Relaxed structures: P3121 BaZnO2(01-12) on Pm-3m BaSnO3(110)

1 cell of BaZnO2(01-12) on 3 of BaSnO3(110), with [2-1-10] along [1-10]; the film is strained by +1.7% and −0.5% in the plane and −0.3% along its normal. The learned potential PET-MAD placed the film on the substrate, for up to three pairs of terminations. DFT then relaxed up to 6 Å on each side of the interface, with the rest of the substrate held and the rest of the film rigid, and the same atoms of each slab alone.

The interface (42 Ba, 105 O, 21 Sn and 21 Zn atoms), relaxed in r2SCAN+rVV10:
189
Lattice="0 5.8312 0 -12.3698 0 0 0 0 53.76" pbc="T T F"
O -10.307 4.471 7.237
O -6.184 4.471 7.237
O -2.061 4.471 7.237
Ba -8.245 5.684 8.245
Ba -4.122 5.684 8.245
Ba 0.001 5.684 8.245
O -8.245 2.621 8.389
O -4.122 2.621 8.389
O 0.001 2.621 8.389
Sn -10.307 2.974 8.486
Sn -6.183 2.974 8.486
Sn -2.06 2.974 8.486
O -10.308 1.304 9.684
O -6.185 1.304 9.684
O -2.061 1.304 9.684
O -10.312 4.23 10.057
O -6.188 4.23 10.057
O -2.065 4.23 10.057
O -8.247 0.017 11.316
O -4.124 0.017 11.316
O -0.001 0.017 11.316
Sn -10.309 5.826 11.32
Sn -6.185 5.826 11.32
Sn -2.062 5.826 11.32
Ba -8.249 2.889 11.367
Ba -4.126 2.889 11.367
Ba -0.003 2.889 11.367
O -10.308 1.458 12.789
O -6.185 1.458 12.789
O -2.062 1.458 12.789
O -10.308 4.373 12.789
O -6.185 4.373 12.789
O -2.062 4.373 12.789
Ba -8.246 0 14.247
Ba -4.123 0 14.247
Ba 0 0 14.247
Sn -10.308 2.916 14.247
O -8.246 2.916 14.247
Sn -6.185 2.916 14.247
O -4.123 2.916 14.247
Sn -2.062 2.916 14.247
O 0 2.916 14.247
O -10.308 1.458 15.705
O -6.185 1.458 15.705
O -2.062 1.458 15.705
O -10.308 4.373 15.705
O -6.185 4.373 15.705
O -2.062 4.373 15.705
Sn -10.308 0 17.163
O -8.246 0 17.163
Sn -6.185 0 17.163
O -4.123 0 17.163
Sn -2.062 0 17.163
O 0 0 17.163
Ba -8.246 2.916 17.163
Ba -4.123 2.916 17.163
Ba 0 2.916 17.163
O -10.308 1.458 18.62
O -6.185 1.458 18.62
O -2.062 1.458 18.62
O -10.308 4.373 18.62
O -6.185 4.373 18.62
O -2.062 4.373 18.62
Ba -8.246 0 20.078
Ba -4.123 0 20.078
Ba 0 0 20.078
Sn -10.308 2.916 20.078
O -8.246 2.916 20.078
Sn -6.185 2.916 20.078
O -4.123 2.916 20.078
Sn -2.062 2.916 20.078
O 0 2.916 20.078
O -10.308 1.458 21.536
O -6.185 1.458 21.536
O -2.062 1.458 21.536
O -10.308 4.373 21.536
O -6.185 4.373 21.536
O -2.062 4.373 21.536
O -12.357 0.04 22.97
Sn -10.311 0.006 22.976
O -8.258 0.005 22.976
Sn -6.186 0.006 23.005
Ba -8.201 2.91 22.969
Ba -4.12 2.907 23.01
Ba -0.046 2.904 22.967
O -4.126 5.789 23.026
Sn -2.056 5.816 23.001
O -6.205 1.506 24.388
O -1.964 4.306 24.382
O -10.322 4.364 24.382
O -2.076 1.415 24.472
O -6.288 4.416 24.516
O -10.267 1.34 24.587
Sn -10.314 2.966 25.772
O -4.135 2.997 25.806
O -12.331 2.73 25.943
O -8.275 2.795 25.946
Sn -6.17 2.917 25.938
Sn -2.078 2.887 25.927
Ba -8.173 5.811 25.939
Ba -4.086 5.818 25.959
Ba -0.103 5.783 25.995
O -6.081 1.413 27.239
O -2.031 4.391 27.244
O -2.242 1.456 27.416
O -10.284 4.037 27.414
O -6.173 4.291 27.55
Zn -6.486 0.098 28.622
O -12.035 0.371 28.68
Zn -1.698 0.136 28.835
O -8.503 0.257 28.823
Ba -4.036 2.889 28.832
Ba -0.158 3.001 28.84
Ba -8.203 2.918 28.852
Zn -10.308 5.429 28.885
O -2.136 4.507 30.022
O -5.778 0.956 30.149
O -10.516 4.103 30.361
O -1.854 1.494 30.504
Zn -2.251 3.11 31.43
O -7.766 3.17 31.467
Ba -8.138 0 31.599
Ba -3.847 0.021 31.642
Zn -6.01 2.366 31.613
Ba -12.301 5.764 31.575
O -4.273 3.176 31.715
Zn -9.799 3.131 31.845
O -10.248 1.4 32.526
O -1.48 3.969 32.945
O -6.239 1.065 33.115
O -9.89 4.321 33.465
Zn -10.324 0.213 34.176
O -3.469 0.262 34.296
Ba -7.906 2.82 34.401
Ba -11.97 2.929 34.437
Ba -3.823 2.913 34.384
Zn -1.706 5.322 34.41
O -12.324 0.291 34.546
Zn -5.482 0.198 34.637
O -5.955 4.314 35.335
O -9.54 1.109 35.674
O -1.93 3.981 35.902
O -5.582 1.406 36.252
Zn -6.015 3.129 36.963
O -11.53 3.177 37.083
Ba -7.661 0.013 37.225
Zn -9.768 2.406 37.198
Ba -3.598 5.736 37.188
Ba -11.884 5.828 37.172
O -8.015 3.206 37.333
Zn -1.173 3.114 37.424
O -1.646 1.399 38.122
O -5.231 4.024 38.462
O -9.992 1.065 38.689
O -1.273 4.321 39.039
Zn -1.707 0.213 39.751
O -7.221 0.262 39.871
Ba -11.659 2.82 39.976
Ba -7.575 2.913 39.959
Ba -3.353 2.929 40.012
Zn -5.459 5.322 39.985
O -3.707 0.291 40.12
Zn -9.235 0.198 40.211
O -9.707 4.314 40.909
O -0.923 1.109 41.249
O -5.659 3.993 41.453
O -9.327 1.397 41.804
Zn -9.755 3.104 42.552
Ba -11.431 5.817 42.612
O -2.919 3.199 42.666
Ba -7.291 5.687 42.737
Ba -3.321 0.035 42.774
Zn -1.179 2.433 42.784
O -11.776 3.183 42.836
Zn -4.929 3.12 42.998
O -5.439 1.378 43.516
O -9.065 3.832 44.18
O -1.32 1.199 44.391
O -5.067 4.374 44.575
Zn -9.269 5.532 45.215
O -11.046 0.177 45.254
Zn -5.496 0.227 45.354
O -7.575 0.323 45.437
Ba -11.381 2.817 45.412
Zn -0.661 5.672 45.453
Ba -3.092 2.844 45.662
Ba -6.95 2.87 45.754
O -0.965 4.079 46.206
O -4.995 1.561 46.519

The strained slab of P3121 BaZnO2(01-12) alone (21 Ba, 42 O and 21 Zn atoms), relaxed in r2SCAN+rVV10:
84
Lattice="0 5.8312 0 -12.3698 0 0 0 0 32" pbc="T T F"
O -2.169 1.545 6.677
O -6.207 4.058 6.982
Ba -0.211 2.863 7.438
Ba -4.066 2.835 7.556
Zn -6.496 5.66 7.725
Zn -1.677 0.208 7.848
O -11.961 0.319 7.759
Ba -8.159 2.806 7.785
O -8.476 0.162 7.933
Zn -10.261 5.534 7.961
O -2.086 4.338 8.614
O -5.838 1.182 8.8
O -10.464 3.842 8.998
O -1.749 1.344 9.676
Zn -2.228 3.095 10.2
Ba -3.855 0.005 10.438
Zn -5.987 2.41 10.415
O -7.763 3.159 10.361
O -4.248 3.186 10.54
Ba -12.237 5.665 10.455
Zn -9.796 3.088 10.632
Ba -8.107 5.794 10.573
O -10.216 1.378 11.368
O -1.501 3.989 11.733
O -6.224 1.05 11.918
O -9.876 4.306 12.268
Zn -10.31 0.198 12.98
O -3.454 0.246 13.1
Ba -7.892 2.805 13.205
Ba -11.956 2.913 13.241
Ba -3.808 2.897 13.188
Zn -1.692 5.306 13.214
O -12.31 0.275 13.35
Zn -5.468 0.183 13.441
O -5.94 4.299 14.139
O -9.525 1.093 14.478
O -1.916 3.966 14.706
O -5.568 1.39 15.056
Zn -6.001 3.113 15.767
O -11.515 3.162 15.887
Zn -9.753 2.391 16.002
Ba -3.583 5.72 15.992
Ba -11.87 5.813 15.975
Ba -7.647 5.829 16.028
O -8.001 3.191 16.137
Zn -1.159 3.099 16.228
O -1.632 1.383 16.926
O -5.217 4.009 17.265
O -9.977 1.05 17.493
O -1.259 4.306 17.843
Zn -1.692 0.198 18.555
O -7.207 0.246 18.675
Ba -11.644 2.805 18.78
Ba -7.561 2.897 18.763
Ba -3.338 2.913 18.816
Zn -5.444 5.306 18.789
O -3.693 0.275 18.924
Zn -9.22 0.183 19.015
O -9.693 4.299 19.713
O -0.908 1.093 20.053
O -5.644 3.977 20.257
O -9.313 1.381 20.608
Zn -9.74 3.088 21.356
Ba -11.417 5.802 21.416
O -2.905 3.184 21.47
Ba -7.277 5.672 21.541
Ba -3.307 0.02 21.578
Zn -1.165 2.417 21.587
O -11.761 3.167 21.639
Zn -4.914 3.105 21.801
O -5.424 1.363 22.32
O -9.05 3.817 22.984
O -1.306 1.184 23.195
O -5.053 4.358 23.379
Zn -9.255 5.516 24.019
O -11.031 0.162 24.058
Zn -5.482 0.211 24.158
O -7.56 0.307 24.241
Ba -11.366 2.802 24.216
Zn -0.647 5.656 24.257
Ba -3.078 2.829 24.466
Ba -6.936 2.855 24.558
O -0.95 4.064 25.01
O -4.98 1.546 25.323
